Relaxed structures: amorphous C69H31 at 2.236 g/cm³

A learned potential made each cell by melting and quenching, and DFT then relaxed it at 0 K.

A cell of the glass, at a fixed density (C89H40), relaxed in r2SCAN+rVV10:
129
Lattice="9.3744 0 0 0 9.3744 0 0 0 9.3744" pbc="T T T"
C 6.316 6.25 0.077
H 4.733 0.755 0.172
C 1.735 7.212 0.324
C 3.483 4.573 0.443
C 7.716 6.491 0.394
C 3.918 6.07 0.463
H 4.373 8.46 0.484
H 6.723 9.08 0.523
C 7.88 1.401 0.561
C 9.276 1.395 0.603
H 2.426 4.616 0.712
C 2.736 0.52 0.784
C 4.193 0.095 0.855
H 1.05 7.761 0.944
C 5.312 6.314 0.966
C 9.219 4.634 1.13
C 2.874 6.872 1.142
C 5.597 3.382 1.226
C 7.227 0.279 1.315
H 6.255 4.244 1.262
H 1.983 2.886 1.353
C 8.334 5.683 1.445
H 3.657 2.756 1.49
C 4.154 3.725 1.502
H 8.03 8.995 1.629
C 1.84 0.272 1.79
C 0.701 1.257 1.938
H 5.971 2.706 1.98
C 1.393 2.67 2.238
C 4.765 0.323 2.274
C 0.393 3.885 2.377
C 5.426 6.489 2.434
C 2.934 7.37 2.364
H 7.241 7.693 2.412
C 6.275 0.503 2.461
H 4.351 1.296 2.532
H 0.123 7.525 2.486
H 3.092 5.17 2.598
C 7.679 5.686 2.665
C 3.875 4.445 2.796
C 2.009 8.541 2.797
H 6.445 1.486 2.885
C 6.841 6.867 2.988
C 9.25 1.066 3.147
C 8.482 3.445 3.11
C 4.207 7.287 3.133
C 7.503 4.464 3.32
C 5.082 5.218 3.291
H 0.075 5.732 3.307
C 0.623 8.093 3.279
H 6.597 9.229 3.268
C 2.396 2.445 3.403
C 0.819 4.965 3.363
C 4.295 8.787 3.436
C 8.487 2.174 3.64
C 6.175 4.27 3.783
C 9.167 9.227 3.755
C 3.315 3.601 3.911
C 2.844 9.184 3.88
C 2.808 1.298 4.036
H 0.755 7.404 4.111
H 5.009 8.972 4.223
C 4.559 6.194 4.297
C 5.791 3.184 4.515
C 1.478 5.157 4.516
C 6.785 7.243 4.475
C 4.401 2.904 4.668
H 2.652 8.7 4.847
C 7.891 1.942 4.914
H 0.959 2.954 4.87
C 3.873 1.573 5.01
C 2.717 4.518 5.024
C 5.6 6.931 5.009
C 8.454 9.096 5.001
H 8.241 4.961 5.117
H 4.568 0.8 5.281
C 6.653 2.338 5.304
C 7.562 8.121 5.349
C 3.821 5.532 5.44
C 0.724 5.913 5.535
C 8.68 1.016 5.775
C 8.829 5.578 5.775
H 1.569 0.611 5.938
C 1.166 2.796 5.917
H 4.617 4.908 5.877
C 3.808 2.634 6.06
H 4.755 8.581 6.051
C 0.817 1.349 6.224
C 2.545 3.467 6.221
C 4.983 7.516 6.212
C 3.717 6.752 6.302
H 0.413 3.39 6.436
H 6.667 4.795 6.41
C 6.148 2.065 6.641
C 1.522 6.241 6.695
C 2.563 7.212 6.724
C 7.271 8.002 6.837
C 4.88 2.512 7.033
H 2.412 8.235 7.075
C 8.337 1.25 7.183
C 8.427 5.716 7.193
H 9.328 7.725 7.154
H 7.366 8.997 7.242
C 7.036 5.125 7.383
C 5.94 7.467 7.36
C 1.474 5.125 7.53
C 8.408 7.261 7.514
C 0.252 1.316 7.61
C 7.099 1.738 7.63
C 2.601 4.157 7.576
H 5.067 5.591 7.879
H 7.098 4.239 8.011
C 0.139 4.915 7.971
C 6.032 6.074 7.997
H 2.789 1.153 8.103
H 5.58 8.151 8.139
C 4.72 3.007 8.318
C 3.561 3.899 8.503
H 3.847 6.41 8.804
C 0.822 1.411 8.878
H 1.997 7.844 8.854
C 2.188 1.137 9.009
C 6.905 2.027 8.968
C 8.428 7.306 8.974
H 1.081 3.6 9.207
C 0.242 4.285 9.218
C 5.741 2.771 9.276
H 1.253 6.323 9.326
H 9.293 7.773 9.366

A cell of the glass, at a fixed density (C89H40), relaxed in r2SCAN+rVV10:
129
Lattice="9.3744 0 0 0 9.3744 0 0 0 9.3744" pbc="T T T"
C 3.588 2.071 0.059
C 2.884 4.864 0.104
C 7.76 5.629 0.072
C 8.405 1.377 0.261
C 7.137 8.731 0.328
H 1.989 0.294 0.386
H 5.166 6.939 0.497
H 4.236 1.382 0.611
C 0.971 2.766 0.702
H 5.828 5.063 0.683
C 0.922 7.672 0.812
C 2.381 2.288 0.992
C 0.461 6.172 1.035
H 1.998 7.627 0.975
C 2.097 0.832 1.316
C 7.682 1.906 1.298
C 8.324 6.122 1.295
C 2.8 5.561 1.364
C 6.339 9.239 1.356
C 4.959 7.047 1.549
C 0.223 3.405 1.676
H 3.004 0.423 1.75
C 6.604 1.166 1.831
H 2.757 2.796 1.883
C 8.216 3.063 1.898
H 8.697 8.674 1.882
C 3.642 6.501 1.984
C 0.392 8.523 1.982
C 1.42 5.641 2.099
C 5.37 8.409 2.117
C 0.992 0.479 2.197
C 7.65 6.722 2.329
C 6.103 6.941 2.511
C 0.876 4.271 2.71
C 5.755 1.831 2.754
H 4.73 4.547 2.812
C 7.446 3.557 2.953
H 1.803 3.78 3.007
C 2.914 7.223 3.025
C 6.126 3.1 3.129
C 1.624 6.744 3.078
C 4.436 9.132 3.069
C 0.638 1.187 3.275
C 4.608 1.191 3.329
C 0.539 7.719 3.311
H 1.049 2.157 3.455
C 8.483 7.16 3.568
C 3.338 8.487 3.611
C 5.201 4.089 3.697
H 3.151 3.921 3.922
C 5.883 6.521 3.923
C 8.017 4.246 4.044
C 0.064 4.328 4.015
C 3.763 1.935 4.168
H 8.586 6.298 4.207
C 7.929 0.06 4.289
C 7.627 8.152 4.262
C 9.356 0.488 4.411
C 5.945 5.22 4.36
C 3.985 3.44 4.467
H 5.614 8.433 4.53
C 0.94 8.594 4.545
H 7.198 0.798 4.608
C 2.476 9.16 4.714
C 6.332 7.642 4.762
C 2.69 1.326 4.868
H 1.829 4.182 4.919
C 7.223 4.861 5.049
C 0.793 4.282 5.144
H 3.539 6.824 5.114
H 2.249 5.759 5.289
H 0.585 6.617 5.322
H 5.347 0.581 5.576
C 0.794 7.603 5.709
C 9.268 1.08 5.769
H 4.87 5.526 5.766
C 3.641 3.883 5.899
C 2.957 6.315 5.882
C 2.102 1.99 5.962
C 2.904 8.704 6.143
H 5.946 3.172 6.19
C 6.142 7.483 6.244
H 8.341 0.824 6.27
H 4.322 1.777 6.261
C 7.648 5.373 6.28
H 9.308 7.824 6.324
C 4.004 5.274 6.386
H 5.071 7.44 6.381
C 4.859 0.878 6.506
C 2.628 3.232 6.533
C 2.094 7.496 6.529
C 0.885 1.463 6.562
C 0.556 4.376 6.556
H 6.46 8.417 6.705
C 3.887 9.19 6.932
C 6.451 2.702 7.023
C 6.802 6.364 7.013
H 7.514 2.884 7.064
C 8.753 4.986 7.069
H 8.853 8.847 7.298
C 5.926 1.359 7.425
C 1.666 4.065 7.373
H 7.519 6.882 7.648
C 4.633 5.223 7.744
H 6.665 0.648 7.755
C 0.747 1.117 8.017
C 5.906 5.615 7.961
C 1.78 7.45 7.979
H 4.28 7.487 8.189
C 9.299 9.14 8.242
H 1.768 0.895 8.286
C 5.726 2.552 8.324
C 4.192 8.57 8.264
H 9.062 2.957 8.436
C 8.783 5.352 8.458
H 2.458 6.832 8.54
H 3.284 1.481 8.563
H 5.138 8.951 8.631
C 1.744 4.698 8.673
C 0.85 8.074 8.728
C 4.449 3.102 8.841
C 4.075 4.38 8.791
C 0.141 2.128 8.998
H 3.454 8.768 9.035
H 6.429 2.557 9.147
C 0.59 5.37 9.135
C 8.2 0.114 9.186
C 6.455 5.37 9.234
H 6.953 7.739 9.325

A cell of the glass, at a fixed density (C89H40), relaxed in r2SCAN+rVV10:
129
Lattice="9.3744 0 0 0 9.3744 0 0 0 9.3744" pbc="T T T"
H 4.22 4.232 0.005
H 4.467 1.246 0.063
C 6.961 2.27 0.111
C 2.401 3.102 0.134
C 1.916 8.157 0.116
H 3.971 8.194 0.11
C 1.251 3.981 0.17
H 9.161 6.365 0.17
C 7.125 3.639 0.354
C 2.581 5.928 0.407
C 3.684 0.848 0.709
C 7.352 9.004 0.739
C 2.527 1.853 0.768
C 0.151 3.571 0.925
H 2.795 5.129 1.092
C 7.411 1.174 1.175
C 7.326 6.502 1.166
C 1.989 7.117 1.16
C 0.318 2.28 1.399
C 8.041 3.964 1.427
C 1.413 1.472 1.475
H 0.999 6.792 1.496
H 4.885 3.312 1.587
C 7.64 7.818 1.574
H 0.626 8.97 1.568
H 4.246 5.666 1.666
H 5.227 8.215 1.732
H 6.541 1.209 1.846
C 7.581 5.269 1.975
H 3.639 8.03 1.971
C 4.408 0.686 2.075
C 8.567 1.753 2.127
C 1.057 0.278 2.306
C 4.215 3.129 2.418
C 2.723 7.675 2.388
C 5.126 8.989 2.493
H 0.063 7.686 2.591
C 8.004 3.008 2.712
C 4.074 5.575 2.738
H 5.716 6.885 2.656
C 4.049 1.833 2.882
C 8.408 7.808 2.918
C 9.234 0.799 3.111
C 3.65 4.199 3.081
C 6.506 5.006 3.097
C 5.453 6.025 3.243
C 3.025 6.527 3.191
C 1.99 8.801 3.157
H 0.45 4.133 3.318
C 8.021 5.339 3.338
C 8.256 9.146 3.511
C 6.843 2.662 3.578
C 8.781 4.035 3.627
H 1.086 6.162 3.676
H 1.252 8.27 3.746
C 5.847 8.717 3.788
C 7.05 0.154 3.917
C 3.184 1.574 3.935
C 6.184 3.82 3.908
C 8.237 6.657 3.898
H 0.211 1.402 3.956
C 2.792 3.958 4.185
C 2.071 6.212 4.212
C 2.895 0.146 4.267
H 3.82 8.962 4.28
C 6.704 1.485 4.364
C 2.528 2.63 4.54
C 5.373 6.396 4.637
H 8.741 3.744 4.668
C 2.147 4.958 4.899
H 1.87 7.051 4.87
C 5.617 7.762 4.856
C 5.569 3.958 5.126
C 8.17 6.625 5.237
H 0.686 8.314 5.206
C 1.521 2.418 5.528
C 2.371 0.171 5.64
C 6.043 1.407 5.579
C 5.404 5.332 5.564
H 7.884 5.645 5.622
H 3.649 7.093 5.855
C 1.572 1.144 6.081
C 5.47 2.724 6.057
C 1.293 4.77 6.112
H 0.489 5.505 6.085
H 4.402 2.466 6.181
C 0.805 3.371 6.167
C 0.269 8.199 6.188
C 5.888 8.15 6.198
C 8.525 7.515 6.275
C 6.088 0.192 6.526
H 8.123 3.308 6.51
H 8.351 1.012 6.567
H 3.557 3.786 6.564
H 2.165 6.619 6.634
C 3.017 7.263 6.709
C 2.537 8.657 6.824
C 5.721 5.639 6.889
C 9.043 2.999 7.033
C 5.933 7.054 7.188
H 8.081 7.384 7.237
C 8.952 1.499 7.333
C 1.049 8.695 7.325
C 0.915 0.857 7.373
C 6.015 3.062 7.398
C 3.178 4.159 7.493
C 2.065 4.866 7.461
H 3.561 6.962 7.594
H 4.404 9.16 7.601
H 3.281 1.085 7.735
C 6.088 4.475 7.729
C 3.387 0.006 7.839
H 9.149 6.142 7.837
C 6.348 0.504 7.881
H 9.04 3.596 7.945
H 1.458 1.264 8.224
C 6.382 1.949 8.249
H 8.497 1.341 8.297
C 6.416 7.359 8.485
C 1.01 7.84 8.545
H 4.235 2.719 8.568
C 0.418 6.415 8.662
C 3.603 3.569 8.768
C 1.521 5.332 8.812
C 6.698 8.762 8.851
C 6.646 4.774 8.961
H 3.508 6.223 9.279
C 6.749 6.218 9.318
C 3.199 8.958 9.286

A cell of the glass, at a fixed density (C89H40), relaxed in r2SCAN+rVV10:
129
Lattice="9.3744 0 0 0 9.3744 0 0 0 9.3744" pbc="T T T"
C 5.059 3.242 0.006
C 3.283 0.911 0.172
H 0.602 1.653 0.168
C 0.135 2.624 0.33
C 7.88 0.075 0.399
H 0.749 5.384 0.409
C 3.242 7.933 0.433
C 8.067 8.057 0.432
C 7.99 2.47 0.463
C 7.942 5.133 0.685
H 5.931 6.167 0.704
C 3.809 3.146 0.779
C 3.806 5.613 0.773
C 3.058 2.045 0.932
H 5.728 8.486 0.896
C 5.938 3.769 1.039
C 2.975 9.173 0.974
C 7.404 3.733 1.053
H 1.821 6.507 1.075
H 0.525 3.058 1.24
C 2.875 6.713 1.164
C 7.82 1.245 1.476
C 5.173 5.984 1.455
C 8.56 7.307 1.54
C 3.697 4.318 1.622
H 1.628 4.315 1.658
C 8.136 5.946 1.741
H 0.739 8.628 1.908
H 0.534 1.065 1.996
C 5.196 4.554 2.044
C 5.713 8.301 1.957
H 5.757 1.808 2.103
H 7.694 3.65 2.104
C 2.477 1.68 2.189
H 3.031 6.922 2.218
C 0.248 7.731 2.225
C 2.54 0.287 2.317
C 2.417 4.182 2.395
C 5.264 7.086 2.424
C 8.972 1.201 2.498
C 6.603 1.254 2.54
C 6.172 9.246 2.853
H 8.773 0.282 3.033
C 2.223 2.84 3.105
H 5.518 4.437 3.08
H 2.226 4.939 3.137
C 8.102 5.65 3.185
C 0.783 7.016 3.341
H 7.806 4.635 3.409
C 9.13 2.291 3.527
C 2.385 8.974 3.606
H 3.142 6.026 3.688
H 7.337 6.291 3.656
C 0.867 3.004 3.762
C 5.066 6.877 3.81
C 0.028 5.979 3.856
C 1.842 7.766 4.014
C 6.787 1.817 4.07
C 3.31 2.72 4.117
H 5.934 2.483 4.192
C 6.25 8.917 4.19
H 3.872 3.619 4.325
C 4.024 6.045 4.291
H 8.776 8.629 4.367
C 8.042 2.514 4.538
H 7.862 3.575 4.609
C 5.683 7.769 4.71
C 2.864 0.347 4.82
H 0.426 0.615 4.762
C 3.591 1.621 4.807
C 0.756 3.913 4.941
C 6.653 0.642 5.072
C 0.262 5.159 5.06
C 9.171 9.222 5.19
H 2 0.595 5.446
H 6.059 5.44 5.378
H 8.192 7.119 5.413
C 1.66 7.453 5.436
H 3.408 8.997 5.43
C 3.954 5.487 5.527
H 4.941 2.789 5.815
C 8.009 0.513 5.926
C 4.479 1.815 5.958
C 8.396 1.995 6.04
H 7.33 4.313 6.017
C 1.694 6.219 6.089
C 5.401 7.77 6.115
C 0.537 8.251 6.068
C 5.603 0.855 6.164
C 1.236 3.248 6.151
C 2.707 5.238 6.206
C 5.307 5.371 6.163
C 8.813 7.189 6.307
C 0.234 5.888 6.474
C 0.457 2.222 6.555
C 2.472 3.897 6.679
C 5.145 8.971 6.74
C 5.119 6.643 6.835
C 6.868 3.801 6.855
H 6.116 1.343 6.987
C 5.635 4.31 7.106
C 7.584 2.646 7.223
H 2.08 9.245 7.211
C 3.763 1.92 7.312
C 7.822 9.206 7.284
H 0.727 1.647 7.427
C 8.052 7.838 7.412
C 1.153 8.722 7.398
C 3.405 3.28 7.503
H 9.077 4.166 7.659
C 9.302 5.206 7.844
C 4.38 9.014 7.895
H 1.406 7.84 7.978
H 0.536 9.336 8.042
C 4.58 4.125 8.145
H 7.172 5.455 8.116
C 4.45 6.63 8.071
C 3.843 0.902 8.259
C 7.615 1.996 8.445
C 7.729 0.586 8.466
H 1.636 6.273 8.545
C 4.01 7.867 8.619
H 1.826 4.545 8.701
C 4.143 5.439 8.692
C 8.063 5.748 8.67
C 8.007 7.252 8.658
C 1.108 5.353 8.763
H 0.41 3.248 8.875
H 5.452 2.313 8.962

A cell of the glass, at a fixed density (C89H40), relaxed in r2SCAN+rVV10:
129
Lattice="9.3744 0 0 0 9.3744 0 0 0 9.3744" pbc="T T T"
C 0.74 3.223 0.007
C 3.667 5.575 0.11
H 6.766 1.52 0.208
C 1.325 6.738 0.177
C 8.746 3.548 0.382
H 6.25 7.325 0.417
C 9.041 9.092 0.407
C 1.825 3.943 0.452
H 2.513 9.245 0.512
C 2.583 6.467 0.67
H 7.82 7.184 0.657
C 6.181 4.868 0.909
C 5.598 9.274 0.987
C 4.92 5.537 1.075
C 8.549 7.831 1.092
C 6.468 1.13 1.182
H 4.807 2.457 1.154
H 1.581 4.698 1.175
C 0.504 7.241 1.242
C 9.003 0.72 1.392
C 8.515 4.282 1.583
H 1.749 0.637 1.659
C 7.298 5.005 1.771
H 3.749 8.54 1.752
C 4.502 9.312 1.762
C 5.472 2.002 1.895
C 0.807 0.951 2.058
C 7.704 1.008 2.069
C 2.496 6.733 2.095
H 8.166 8.072 2.081
H 2.89 2.471 2.254
C 4.804 6.142 2.308
C 1.22 7.283 2.391
H 0.903 3.57 2.58
H 7.507 0.14 2.728
C 4.575 1.076 2.718
C 0.091 4.273 2.657
C 7.175 5.837 2.872
C 3.565 6.433 2.878
C 5.761 2.94 2.969
C 7.899 2.054 3.103
C 3.506 2.151 3.099
C 5.938 6.494 3.103
H 0.805 7.664 3.299
C 0.696 1.164 3.423
C 6.98 3 3.516
H 4.196 4.269 3.531
C 4.499 3.23 3.651
H 2.374 4.375 3.672
H 3.862 8.277 3.737
C 9.341 5.039 3.771
C 8.219 5.918 3.807
C 8.977 1.801 3.906
H 3.576 6.462 3.947
C 5.875 7.561 4
H 2.205 9.227 3.977
C 5.068 0.569 4.207
C 1.754 0.774 4.338
H 7.236 3.649 4.336
H 2.104 7.046 4.253
C 2.832 1.773 4.395
C 4.713 8.47 4.376
C 7.064 7.831 4.677
C 2.265 4.365 4.753
C 8.095 6.892 4.761
H 8.941 2.125 4.917
C 6.375 0.743 4.991
C 0.836 4.895 5.04
C 4.092 1.312 5.098
H 2.959 5.121 5.126
C 4.394 2.825 5.171
H 1.293 8.198 5.213
H 1.333 0.621 5.336
C 2.824 3.05 5.293
C 1.862 7.28 5.263
C 7.176 9.064 5.362
C 6.621 1.908 5.735
H 6.159 5.915 5.792
C 0.942 6.202 5.844
H 0.314 2.963 5.912
C 5.627 2.962 5.941
C 0.018 3.992 5.906
C 4.231 8.363 5.866
C 8.852 6.768 5.999
C 3.109 7.39 6.106
C 3.868 0.46 6.334
H 2.498 2.807 6.3
C 8.196 9.147 6.366
H 2.799 0.474 6.546
H 5.062 8.05 6.491
C 7.662 2.036 6.639
C 8.357 4.363 6.658
C 8.926 8.065 6.68
C 6.432 6.106 6.834
C 8.008 5.774 6.947
C 8.536 1.024 7.005
C 6.053 3.564 7.039
H 6.414 7.187 6.962
H 1.521 8.285 7.086
C 1.609 5.927 7.222
C 3.023 6.555 7.168
H 1.192 2.901 7.402
C 7.521 3.307 7.358
H 1.66 4.866 7.464
H 5.566 1.164 7.59
C 4.511 0.927 7.672
C 5.296 5.562 7.712
C 0.615 8.103 7.661
C 0.166 1.109 7.942
C 4.07 6.069 8.06
C 5.347 4.106 8.168
C 0.73 6.665 8.219
H 4.453 0.087 8.338
C 3.646 2.019 8.273
C 1.064 2.267 8.28
C 8.611 6.196 8.276
H 2.687 8.813 8.269
C 3.986 3.397 8.507
H 8.042 7.088 8.488
C 2.374 1.553 8.554
H 6.548 8.585 8.578
C 0.634 9.222 8.647
C 2.133 0.128 8.903
C 7.614 3.46 8.87
H 4.928 7.9 8.885
H 8.461 5.492 9.069
C 6.393 4.023 9.222
C 3.126 4.154 9.282
C 5.856 8.235 9.349

A cell of the glass, at a fixed density (C89H40), relaxed in r2SCAN+rVV10:
129
Lattice="9.3744 0 0 0 9.3744 0 0 0 9.3744" pbc="T T T"
C 7.78 9.124 0.104
C 1.867 3.722 0.2
C 9.27 5.537 0.248
H 2.491 7.1 0.24
H 5.81 1.119 0.273
H 8.487 3.629 0.339
C 0.503 7.936 0.278
C 6.726 4.848 0.401
H 1.099 3.056 0.597
C 1.831 7.87 0.599
C 9.168 9.103 0.624
C 6.277 6.263 0.73
C 4.105 3.852 0.87
H 4.379 8.082 1.027
C 2.817 4.226 1.216
H 5.283 6.18 1.194
C 2.45 8.937 1.239
C 5.896 0.933 1.331
H 8.183 2.243 1.342
H 9.35 5.7 1.309
C 3.836 8.966 1.332
C 0.347 0.746 1.378
C 6.871 9.176 1.442
H 6.947 6.619 1.517
H 6.309 8.258 1.524
C 1.708 0.693 1.647
C 4.479 0.741 1.685
C 6.452 4.224 1.735
H 6.294 1.84 1.761
H 2.589 6.236 1.791
C 5.109 3.755 1.943
C 8.911 1.814 2.05
C 2.376 1.779 2.191
C 3.727 1.834 2.183
H 8.398 4.632 2.315
C 2.541 5.249 2.26
H 0.113 2.668 2.398
H 8.622 8.57 2.535
H 1.839 2.618 2.589
C 7.43 4.31 2.624
H 0.392 5.244 2.627
C 7.748 9.182 2.771
C 4.566 2.886 2.858
H 3.442 5.21 2.851
C 8.137 1.171 3.119
C 1.295 5.337 3.202
H 7.274 4.165 3.66
H 1.238 4.491 3.891
C 1.168 6.696 3.912
C 4.844 2.12 4.077
C 4.682 7.305 4.131
C 2.291 7.489 4.057
C 7.151 8.626 4.053
C 5.997 1.36 4.192
C 7.067 7.146 4.218
C 4.711 8.706 4.159
C 5.901 9.355 4.208
C 7.399 1.802 4.269
H 7.528 2.857 4.32
C 5.824 6.533 4.32
C 3.449 6.735 4.292
C 2.32 8.854 4.375
C 3.57 0.078 4.45
C 3.665 1.46 4.541
C 0.059 7.272 4.502
C 1.144 0.17 4.746
C 8.196 6.516 4.713
C 2.488 2.158 4.791
H 2.55 3.232 4.81
C 0.067 8.659 4.845
H 9.309 3.261 4.857
C 5.687 5.26 4.899
C 3.307 5.516 4.902
C 1.279 1.585 5.063
C 4.403 4.78 5.25
C 8.136 9.103 5.24
H 2.342 5.202 5.261
C 6.794 4.681 5.517
C 8.042 5.391 5.572
C 7.799 1.155 5.679
C 0.358 2.649 5.662
H 0.992 3.335 6.233
C 4.206 3.84 6.251
H 1.852 7.978 6.316
C 6.545 3.641 6.411
C 8.635 2.126 6.53
C 7.65 8.59 6.497
H 5.067 8.892 6.468
H 3.21 3.682 6.629
C 6.954 0.422 6.944
C 5.287 3.316 6.865
C 8.592 5.37 6.915
H 5.597 7.302 6.899
C 5.521 0.336 6.991
H 0.698 6.927 6.963
C 2.652 7.791 7.005
H 2.301 5.708 7.203
C 7.609 3.132 7.263
C 3.051 6.467 7.34
H 6.182 5.749 7.389
C 9.13 6.69 7.43
C 8.1 7.732 7.355
C 4.699 1.184 7.622
C 3.317 0.827 7.657
C 9.054 1.36 7.721
C 5.579 6.593 7.718
C 3.253 8.774 7.674
C 8.218 4.387 7.783
C 2.306 1.726 7.937
C 4.207 6.057 7.902
H 0.984 4.763 7.969
C 0.96 1.141 8.087
C 5.244 2.475 8.114
C 7.641 0.908 8.275
H 4.174 5.071 8.327
C 6.89 2.303 8.399
H 3.998 8.394 8.36
H 1.133 0.261 8.667
C 2.764 2.9 8.654
C 7.671 7.721 8.761
C 6.25 7.196 8.937
C 4.111 3.091 9.008
H 6.044 4.47 9.023
C 1.197 4.975 9.005
H 1.942 5.743 9.008
C 9.042 6.886 8.984
H 5.65 8.076 9.169
C 8.182 4.58 9.261
H 7.07 2.718 9.372
